Relaxed structures from a DFT study of Cl on O's site in amorphous In-Ga oxide (In:Ga = 1:1)

They can include metastable forms and reference structures, such as a clean host or a free molecule. Learned potentials proposed many of the starting structures, and made any amorphous part.

A periodic cell (ClGa36In36O107, charge +1), relaxed in r2SCAN:
180
Lattice="13.1439 0 0 0 13.1439 0 0 0 13.1439" pbc="T T T"
O 2.694 1.997 0.026
O 3.742 12.618 0.134
Ga 12.825 10.286 0.224
Ga 4.203 3.19 0.266
O 6.329 8.173 0.273
O 0.173 4.167 0.387
In 10.736 7.992 0.402
In 2.937 10.623 0.439
Ga 7.896 0.469 0.632
O 12.632 1.027 0.583
In 7.637 6.633 0.61
In 7.635 10.123 0.595
O 9.009 5.115 0.824
O 11.902 6.34 0.846
Cl 5.836 4.926 0.876
O 11.473 11.541 0.868
Ga 8.338 3.354 1.086
O 8.874 8.324 1.124
In 11.348 4.175 1.223
O 1.103 11.026 1.34
In 0.958 2.43 1.4
O 3.737 7.391 1.456
O 7.316 1.918 1.657
O 12.381 8.956 1.714
O 7.878 12.076 1.678
In 3.697 0.655 1.864
O 9.897 2.903 1.913
Ga 11.971 13.037 1.897
O 4.511 2.624 1.973
In 5.364 8.474 2.148
O 4.282 10.5 2.147
O 1.83 0.876 2.593
O 6.961 9.763 2.634
O 10.351 0.405 2.669
O 6.893 6.969 2.72
O 12.377 2.671 2.799
O 1.888 3.748 2.79
In 12.276 7.225 2.947
O 5.364 0.382 3.057
In 0.222 10.358 3.059
In 6.176 11.674 3.071
Ga 6.079 2.199 3.199
O 9.783 10.054 3.236
O 11.546 5.205 3.28
In 2.772 7.029 3.275
In 8.513 8.325 3.272
O 4.179 5.435 3.384
O 12.771 12.332 3.425
Ga 10.642 2.129 3.488
O 6.874 3.954 3.468
O 2.016 9.206 3.546
Ga 6.033 5.575 3.634
O 0.858 6.388 3.666
In 9.426 12.02 3.656
Ga 3.381 3.839 3.816
In 0.235 4.289 3.946
Ga 3.606 10.215 3.872
O 10.398 7.438 3.959
O 4.434 8.365 4.075
In 1.256 0.167 4.437
O 4.66 2.753 4.554
O 9.754 3.487 4.621
Ga 10.197 5.509 4.55
O 12.68 9.15 4.648
O 2.649 11.711 4.615
O 7.334 1.871 4.786
O 8.375 5.657 4.81
O 5.16 10.85 4.827
O 7.579 12.049 4.8
In 10.627 9.428 5.042
Ga 7.914 3.706 5.069
O 10.905 1.28 5.212
O 5.805 6.118 5.394
O 8.314 8.705 5.356
O 2.408 4.349 5.46
In 1.406 8.911 5.531
O 10.507 11.521 5.454
O 12.868 3.258 5.633
O 2.743 7.232 5.599
Ga 7.049 0.429 5.822
O 2.284 1.489 5.766
Ga 4.618 7.471 5.801
In 6.886 10.194 5.882
Ga 4.093 1.798 5.981
Ga 11.462 12.934 6.093
O 5.216 0.359 6.234
O 0.184 12.866 6.23
O 10.843 5.275 6.262
In 7.547 6.826 6.302
In 3.839 11.809 6.402
In 10.962 3.036 6.455
Ga 2.428 5.758 6.665
O 2.831 9.941 6.734
O 5.909 8.403 6.751
In 1.329 3.123 6.857
O 7.295 4.239 6.928
O 10.836 8.843 7.023
O 0.901 8.203 7.4
O 7.738 0.094 7.541
O 4.065 6.038 7.474
O 9.256 2.37 7.576
O 5.458 11.193 7.632
O 4.105 2.617 7.679
Ga 1.041 0.178 7.816
O 1.162 5.113 7.801
O 7.838 10.041 7.778
O 11.008 0.141 7.884
In 5.365 4.377 7.976
O 8.767 7.129 7.991
Ga 12.388 8.572 7.99
Ga 9.27 8.963 7.974
O 2.904 13.052 7.952
In 10.577 5.607 8.216
Ga 2.475 8.987 8.262
O 0.697 1.912 8.427
Ga 9.314 0.651 8.524
Ga 8.23 3.555 8.513
O 11.602 3.749 8.454
Ga 6.433 12.459 8.572
In 5.887 9.41 8.688
O 12.065 6.905 8.858
Ga 3.897 1.165 8.951
O 4.072 8.443 8.991
O 0.363 12.14 9.01
O 6.046 6.173 9.218
O 11.932 9.693 9.344
In 11.505 11.776 9.349
Ga 4.057 6.602 9.415
O 6.672 3.434 9.51
O 9.09 4.931 9.53
Ga 0.575 5.877 9.485
O 9.444 12.002 9.542
O 5.585 0.639 9.563
Ga 12.643 2.813 9.602
O 1.601 9.57 9.682
O 4.025 4.69 9.792
O 2.166 6.808 9.817
O 9.253 9.001 9.859
In 7.872 7.087 9.995
O 6.739 11.324 10.02
O 8.875 1.623 10.113
O 2.998 1.794 10.424
O 0.622 4.154 10.36
Ga 8.464 10.679 10.358
O 6.57 8.686 10.518
In 1.607 11.422 10.497
In 11.325 8.158 10.646
O 3.531 12.295 10.717
O 11.788 1.633 10.753
In 2.585 3.742 10.918
In 6.854 1.913 10.991
In 5.742 4.923 11.088
O 12.989 6.766 11.191
In 1.745 8.275 11.343
O 11.699 12.138 11.428
O 4.557 6.803 11.585
In 5.399 12.084 11.59
Ga 9.957 2.001 11.655
In 9.383 4.913 11.732
O 7.486 5.91 11.691
O 9.953 6.972 11.676
O 1.169 13.099 11.686
Ga 2.86 0.586 11.9
O 5.236 3.02 11.88
Ga 5.323 8.68 11.932
Ga 12.637 0.513 11.958
O 1.078 10.139 12.147
O 10.842 3.582 12.233
O 3.551 9.211 12.162
O 8.9 10.791 12.191
O 8.278 2.959 12.33
O 11.528 9.396 12.307
O 6.695 0.351 12.361
Ga 10.304 11.909 12.598
O 5.861 10.463 12.688
O 9.579 0.498 12.827
O 3.153 4.608 12.767
Ga 0.2 5.868 12.827
O 1.68 6.953 13.01
Ga 3.452 6.421 13.073

A periodic cell (ClGa36In36O107, charge +1), relaxed in HSE06:
180
Lattice="13.1439 0 0 0 13.1439 0 0 0 13.1439" pbc="T T T"
O 2.701 1.993 0.035
Ga 12.828 10.262 0.224
O 3.726 12.613 0.154
Ga 4.21 3.188 0.252
O 6.325 8.179 0.275
O 0.178 4.167 0.389
In 10.727 7.969 0.393
In 2.946 10.626 0.446
Ga 7.877 0.467 0.626
O 12.659 1.015 0.596
In 7.617 6.633 0.615
In 7.63 10.124 0.588
O 8.973 5.112 0.81
O 11.905 6.335 0.849
Cl 5.794 4.967 0.89
O 11.491 11.542 0.854
Ga 8.364 3.34 1.065
O 8.873 8.314 1.117
In 11.364 4.168 1.212
O 1.112 10.965 1.338
In 0.97 2.433 1.413
O 3.728 7.378 1.468
O 7.336 1.925 1.655
O 12.363 8.944 1.731
O 7.869 12.076 1.669
In 3.703 0.666 1.864
O 4.54 2.609 1.942
O 9.916 2.915 1.911
Ga 11.991 13.02 1.9
In 5.356 8.47 2.146
O 4.279 10.481 2.149
O 1.851 0.895 2.614
O 6.954 9.763 2.611
O 10.385 0.397 2.696
O 6.89 6.979 2.723
O 12.383 2.695 2.791
O 1.885 3.753 2.807
In 12.26 7.22 2.947
O 5.379 0.369 3.022
In 0.223 10.334 3.057
In 6.183 11.668 3.072
Ga 6.073 2.196 3.19
O 11.533 5.216 3.285
In 2.769 7.037 3.283
In 8.514 8.341 3.256
O 9.769 10.065 3.252
O 4.166 5.444 3.421
O 12.82 12.314 3.407
Ga 10.657 2.137 3.488
O 6.844 3.954 3.489
Ga 6.027 5.583 3.635
O 0.854 6.402 3.65
O 2.015 9.218 3.579
In 9.428 12.025 3.661
Ga 3.366 3.852 3.848
In 0.224 4.307 3.925
Ga 3.612 10.22 3.877
O 10.392 7.447 3.963
O 4.421 8.362 4.069
In 1.281 0.152 4.442
O 4.623 2.716 4.532
O 9.741 3.478 4.621
Ga 10.185 5.508 4.556
O 2.69 11.732 4.62
O 12.68 9.165 4.663
O 7.317 1.866 4.784
O 8.368 5.648 4.816
O 5.177 10.838 4.824
O 7.585 12.051 4.796
In 10.631 9.438 5.038
Ga 7.899 3.701 5.071
O 10.948 1.302 5.219
O 8.298 8.712 5.33
O 5.821 6.143 5.39
O 10.529 11.535 5.43
O 2.416 4.339 5.486
In 1.399 8.905 5.542
O 12.845 3.338 5.63
O 2.747 7.236 5.63
Ga 7.033 0.426 5.818
O 2.263 1.499 5.784
Ga 4.622 7.479 5.788
In 6.89 10.194 5.876
Ga 4.076 1.794 5.988
Ga 11.472 12.942 6.095
O 5.202 0.352 6.214
O 0.192 12.87 6.228
O 10.787 5.272 6.281
In 7.559 6.86 6.269
In 10.949 3.051 6.449
In 3.847 11.803 6.411
Ga 2.448 5.746 6.678
O 5.904 8.416 6.737
O 2.809 9.957 6.731
In 1.287 3.134 6.845
O 7.276 4.195 6.925
O 10.81 8.865 7.024
O 0.878 8.236 7.409
O 7.732 0.099 7.537
O 4.083 6 7.476
O 9.277 2.37 7.6
O 5.453 11.198 7.645
O 4.14 2.599 7.685
Ga 1.048 0.178 7.815
O 1.17 5.12 7.806
O 7.823 10.036 7.762
O 11.004 0.116 7.883
In 5.372 4.356 7.995
O 8.731 7.137 7.985
Ga 12.358 8.569 7.985
Ga 9.251 8.962 7.987
O 2.91 13.056 7.953
In 10.586 5.592 8.234
Ga 2.466 8.995 8.256
O 0.695 1.914 8.414
O 11.619 3.749 8.445
Ga 9.317 0.642 8.525
Ga 8.227 3.557 8.5
Ga 6.444 12.454 8.578
In 5.873 9.41 8.668
O 12.051 6.906 8.857
O 4.07 8.424 8.941
Ga 3.906 1.162 8.956
O 0.367 12.143 9.015
O 6.035 6.153 9.232
O 11.919 9.682 9.349
Ga 4.054 6.593 9.397
In 11.513 11.768 9.353
O 6.684 3.429 9.513
O 9.095 4.927 9.521
Ga 0.589 5.878 9.491
O 9.456 11.976 9.525
O 5.59 0.629 9.566
Ga 12.652 2.815 9.599
O 1.643 9.586 9.697
O 4.024 4.688 9.8
O 2.17 6.821 9.813
O 9.227 8.989 9.865
In 7.836 7.089 9.975
O 6.754 11.327 10.024
O 8.876 1.59 10.124
O 0.642 4.148 10.35
O 3.023 1.794 10.439
Ga 8.473 10.68 10.367
O 6.53 8.675 10.489
In 1.608 11.43 10.504
In 11.339 8.144 10.652
O 3.533 12.29 10.744
O 11.803 1.662 10.777
In 2.592 3.736 10.91
In 6.858 1.917 10.989
In 5.736 4.939 11.094
O 12.992 6.747 11.18
In 1.77 8.285 11.343
O 11.681 12.165 11.422
O 4.552 6.805 11.594
In 5.408 12.081 11.581
Ga 9.952 2.003 11.655
In 9.371 4.926 11.73
O 7.486 5.928 11.681
O 9.986 6.959 11.683
O 1.168 13.109 11.673
Ga 2.858 0.58 11.912
O 5.268 3.046 11.885
Ga 5.32 8.677 11.932
Ga 12.641 0.52 11.965
O 1.071 10.138 12.134
O 10.815 3.594 12.242
O 3.554 9.215 12.183
O 8.908 10.796 12.198
O 8.28 2.957 12.317
O 11.54 9.362 12.317
O 6.678 0.36 12.356
Ga 10.304 11.923 12.605
O 5.877 10.462 12.665
O 9.569 0.504 12.835
O 3.155 4.599 12.751
Ga 0.203 5.869 12.824
O 1.686 6.948 12.983
Ga 3.453 6.412 13.078

A periodic cell (ClGa36In36O107, charge -1), relaxed in r2SCAN:
180
Lattice="13.1439 0 0 0 13.1439 0 0 0 13.1439" pbc="T T T"
O 5.255 5.362 0.063
O 3.747 12.65 0.103
O 0.185 3.743 0.189
In 10.444 7.321 0.241
O 6.16 7.976 0.217
Ga 12.781 9.922 0.446
O 12.744 0.847 0.529
In 2.734 10.703 0.462
Ga 7.96 0.396 0.634
Ga 5.794 3.637 0.63
O 9.268 5.46 0.642
In 7.324 6.317 0.651
In 7.919 10.055 0.755
O 11.397 11.402 0.93
In 11.408 4.062 0.99
Ga 8.205 3.363 1.055
O 8.774 8.152 1.127
O 3.552 7.588 1.292
In 0.974 2.348 1.437
Cl 0.852 6.604 1.406
O 0.922 11.153 1.367
In 3.833 0.97 1.62
O 7.936 12.024 1.733
O 7.467 1.736 1.796
O 9.829 3.07 1.845
Ga 11.991 12.925 1.832
O 4.806 2.812 1.928
In 5.284 8.519 2.037
O 12.35 9.046 2.053
O 4.178 10.502 2.134
O 10.374 0.431 2.572
O 2.028 0.963 2.603
O 12.321 2.749 2.725
O 6.753 6.865 2.664
O 6.888 9.694 2.687
O 1.837 3.79 2.866
O 5.32 0.374 2.958
In 6.065 11.634 3.001
In 2.645 7.023 3.136
O 11.584 5.374 3.208
O 9.612 10.015 3.21
In 0.243 10.479 3.22
Ga 6.126 2.124 3.275
O 4.121 5.455 3.295
In 12.336 7.404 3.274
In 8.457 8.192 3.264
Ga 10.608 2.162 3.384
In 9.351 12.032 3.509
O 12.781 12.459 3.454
O 6.807 3.942 3.567
O 1.945 9.202 3.59
Ga 5.954 5.55 3.697
Ga 3.356 3.867 3.863
In 0.165 4.383 3.925
Ga 3.519 10.211 3.873
O 4.319 8.302 3.972
O 10.356 7.451 4.075
O 0.875 6.602 4.329
In 1.324 0.231 4.393
O 4.577 2.659 4.518
Ga 10.196 5.525 4.548
O 9.75 3.532 4.564
O 2.6 11.714 4.616
O 7.501 12.037 4.727
O 7.313 1.849 4.842
O 8.357 5.682 4.828
O 12.597 9.234 4.776
O 5.095 10.782 4.822
In 10.507 9.478 5.04
O 10.889 1.328 5.13
Ga 7.919 3.711 5.1
O 8.296 8.666 5.337
O 10.442 11.582 5.297
O 5.776 6.153 5.417
In 1.324 8.623 5.523
O 12.886 3.28 5.583
O 2.558 4.3 5.551
Ga 4.679 7.609 5.692
Ga 6.996 0.364 5.819
In 6.903 10.19 5.788
O 2.25 1.418 5.902
Ga 4.065 1.765 6.012
O 2.909 7.296 6
Ga 11.433 12.95 5.97
O 0.144 12.93 6.131
O 5.148 0.289 6.183
O 10.814 5.259 6.283
In 10.978 3.031 6.425
In 7.543 6.802 6.378
In 3.768 11.71 6.434
O 5.957 8.44 6.702
O 2.732 9.883 6.715
Ga 2.62 5.678 6.776
In 1.308 3.147 6.864
O 7.317 4.181 6.943
O 10.78 9.028 7.079
O 0.761 8.247 7.432
O 7.731 0 7.499
O 9.27 2.277 7.487
O 4.224 5.768 7.632
Ga 0.953 0.26 7.714
O 4.085 2.523 7.728
O 7.793 10.126 7.699
O 5.358 11.238 7.739
O 10.999 0.018 7.787
O 1.218 5.071 7.782
O 8.793 7.171 8.029
Ga 12.282 8.591 8.04
Ga 9.207 9.034 8.013
In 5.407 4.173 8.056
O 2.805 12.943 8.094
Ga 2.472 8.779 8.219
In 10.642 5.587 8.275
Ga 9.329 0.554 8.442
O 0.684 1.953 8.435
O 11.623 3.687 8.432
Ga 8.314 3.453 8.5
Ga 6.405 12.482 8.608
In 5.939 9.453 8.687
O 12.135 6.87 8.937
O 4.195 8.439 8.867
O 0.344 12.158 8.9
Ga 3.894 1.091 9.075
O 6.166 6.255 9.349
O 2.28 7.018 9.325
O 5.72 0.856 9.383
Ga 0.756 5.922 9.409
Ga 4.211 6.614 9.4
In 11.538 11.718 9.356
O 6.747 3.409 9.535
O 9.143 4.803 9.47
O 11.978 9.632 9.494
O 9.479 12.028 9.561
Ga 12.674 2.865 9.69
O 1.812 9.698 9.672
O 9.153 9.153 9.845
In 2.061 11.656 9.943
O 8.894 1.576 10.018
O 4.115 4.756 10.092
In 8.01 7.251 10.125
O 6.727 11.429 10.109
O 2.922 1.875 10.439
Ga 8.442 10.767 10.429
O 0.454 4.352 10.48
O 6.577 8.783 10.566
O 3.818 12.627 10.564
O 11.942 1.472 10.705
In 11.771 8.03 10.834
In 6.895 1.796 10.974
In 5.984 4.872 11.023
O 0.451 6.918 11.177
O 9.984 6.93 11.191
In 2.164 8.349 11.214
O 11.775 11.988 11.439
O 4.061 7.373 11.503
Ga 9.977 1.873 11.569
In 3.156 3.566 11.575
In 9.497 4.865 11.634
O 1.325 12.787 11.605
O 7.607 5.889 11.708
In 5.354 11.917 11.817
Ga 12.801 0.326 11.895
Ga 2.859 0.606 11.893
O 3.827 10.021 11.888
O 5.344 3.014 12.017
O 10.87 3.419 12.022
Ga 5.356 8.892 11.972
O 8.97 10.779 12.22
O 8.327 2.875 12.271
Ga 0.398 5.272 12.29
O 6.685 0.305 12.419
O 2.375 5.245 12.493
O 11.463 8.993 12.611
O 1.207 9.498 12.622
Ga 10.385 11.853 12.611
O 9.61 0.426 12.778
O 6.152 10.445 12.947
O 11.816 5.822 12.994
O 2.677 2.035 13.123
Ga 3.725 6.377 13.073

A periodic cell (ClGa36In36O107, charge -1), relaxed in HSE06:
180
Lattice="13.1439 0 0 0 13.1439 0 0 0 13.1439" pbc="T T T"
O 0.197 3.703 0.147
O 5.237 5.363 0.055
O 3.743 12.651 0.112
In 10.426 7.286 0.212
O 6.129 7.968 0.225
Ga 12.802 9.879 0.445
O 12.76 0.839 0.535
In 2.746 10.691 0.46
Ga 7.949 0.397 0.631
Ga 5.795 3.648 0.633
O 9.236 5.472 0.607
In 7.303 6.323 0.645
In 7.933 10.068 0.746
In 11.419 3.996 0.915
O 11.423 11.397 0.919
Ga 8.209 3.366 1.048
O 8.783 8.166 1.11
O 3.551 7.578 1.305
In 0.989 2.35 1.435
O 0.939 11.108 1.358
Cl 0.847 6.53 1.456
In 3.833 0.964 1.628
O 7.946 12.027 1.733
O 7.481 1.743 1.789
O 9.839 3.091 1.834
Ga 12.01 12.913 1.834
O 4.819 2.794 1.915
In 5.281 8.517 2.047
O 12.38 9.015 2.056
O 4.186 10.491 2.136
O 10.405 0.43 2.591
O 2.031 0.973 2.608
O 12.317 2.774 2.695
O 6.76 6.87 2.667
O 6.89 9.699 2.659
O 5.34 0.361 2.927
O 1.832 3.779 2.887
In 6.078 11.63 3.007
In 2.646 7.032 3.128
In 8.471 8.223 3.236
O 9.622 10.033 3.214
In 0.239 10.461 3.207
Ga 6.123 2.122 3.266
O 11.599 5.405 3.304
O 4.115 5.461 3.327
In 12.335 7.409 3.312
Ga 10.614 2.177 3.379
O 12.826 12.441 3.436
In 9.355 12.041 3.506
O 6.782 3.947 3.59
O 1.949 9.244 3.618
Ga 5.953 5.565 3.711
Ga 3.349 3.874 3.887
In 0.154 4.371 3.904
Ga 3.526 10.233 3.877
O 4.297 8.298 3.975
O 10.335 7.468 4.082
O 0.913 6.661 4.347
In 1.346 0.22 4.395
O 4.55 2.636 4.507
O 9.737 3.53 4.564
Ga 10.184 5.537 4.583
O 2.661 11.758 4.625
O 7.512 12.04 4.728
O 7.304 1.838 4.828
O 12.59 9.23 4.772
O 5.119 10.773 4.816
O 8.35 5.671 4.866
In 10.509 9.494 5.039
O 10.919 1.347 5.128
Ga 7.904 3.702 5.104
O 8.284 8.693 5.305
O 10.46 11.596 5.275
O 5.784 6.188 5.424
In 1.326 8.612 5.521
O 12.867 3.328 5.585
O 2.556 4.303 5.568
Ga 4.672 7.63 5.696
Ga 6.986 0.364 5.817
In 6.913 10.206 5.789
O 2.235 1.434 5.906
Ga 4.054 1.757 6.014
Ga 11.44 12.961 5.968
O 2.921 7.328 6.098
O 0.15 12.942 6.124
O 5.142 0.283 6.171
O 10.762 5.248 6.321
In 7.551 6.874 6.341
In 10.965 3.039 6.42
In 3.784 11.708 6.444
O 5.957 8.47 6.686
O 2.732 9.903 6.704
Ga 2.626 5.676 6.789
In 1.281 3.16 6.852
O 7.285 4.092 6.94
O 10.756 9.041 7.082
O 0.747 8.302 7.431
O 7.721 0.006 7.5
O 9.294 2.267 7.513
O 4.222 5.713 7.65
Ga 0.962 0.266 7.706
O 4.112 2.501 7.73
O 7.779 10.128 7.695
O 1.216 5.073 7.782
O 5.349 11.246 7.764
O 10.995 13.138 7.782
O 8.745 7.194 8.025
Ga 12.261 8.595 8.033
Ga 9.191 9.043 8.029
In 5.415 4.144 8.056
O 2.808 12.951 8.098
Ga 2.48 8.785 8.197
In 10.657 5.559 8.305
Ga 9.331 0.538 8.441
O 0.692 1.959 8.422
O 11.633 3.676 8.423
Ga 8.3 3.442 8.482
Ga 6.413 12.48 8.624
In 5.922 9.454 8.676
O 4.199 8.409 8.827
O 12.125 6.874 8.922
O 0.348 12.165 8.893
Ga 3.898 1.093 9.085
O 2.27 7.021 9.322
O 5.719 0.845 9.4
Ga 0.753 5.922 9.404
O 6.153 6.236 9.356
Ga 4.206 6.597 9.387
In 11.549 11.716 9.355
O 6.748 3.402 9.542
O 9.139 4.786 9.453
O 11.964 9.625 9.496
O 9.493 12.004 9.542
Ga 12.682 2.864 9.681
O 1.87 9.716 9.667
O 9.12 9.147 9.857
In 2.062 11.674 9.934
O 8.882 1.538 10.029
O 4.105 4.765 10.127
In 7.977 7.252 10.11
O 6.739 11.433 10.121
Ga 8.45 10.777 10.44
O 2.946 1.882 10.457
O 0.43 4.364 10.47
O 6.538 8.765 10.541
O 3.815 12.625 10.576
O 11.953 1.495 10.719
In 11.761 8.021 10.825
In 6.888 1.791 10.978
In 5.978 4.867 11.018
O 0.433 6.914 11.168
O 9.989 6.906 11.173
In 2.145 8.341 11.188
O 11.767 12.018 11.427
O 4.027 7.399 11.514
Ga 9.96 1.865 11.56
In 3.178 3.563 11.601
In 9.449 4.856 11.617
O 1.324 12.805 11.587
O 7.587 5.904 11.694
In 5.347 11.908 11.825
Ga 12.807 0.339 11.895
Ga 2.863 0.604 11.899
O 3.856 10.052 11.911
O 5.356 3.022 12.021
O 10.832 3.425 11.997
Ga 5.354 8.893 11.972
O 8.996 10.786 12.223
O 8.317 2.873 12.263
Ga 0.398 5.263 12.281
O 6.679 0.301 12.416
O 2.369 5.24 12.494
O 11.483 8.944 12.619
O 1.229 9.469 12.619
Ga 10.4 11.865 12.618
O 9.609 0.43 12.785
O 6.195 10.436 12.91
O 11.829 5.801 13.033
O 2.689 2.031 13.131
Ga 3.713 6.386 13.068
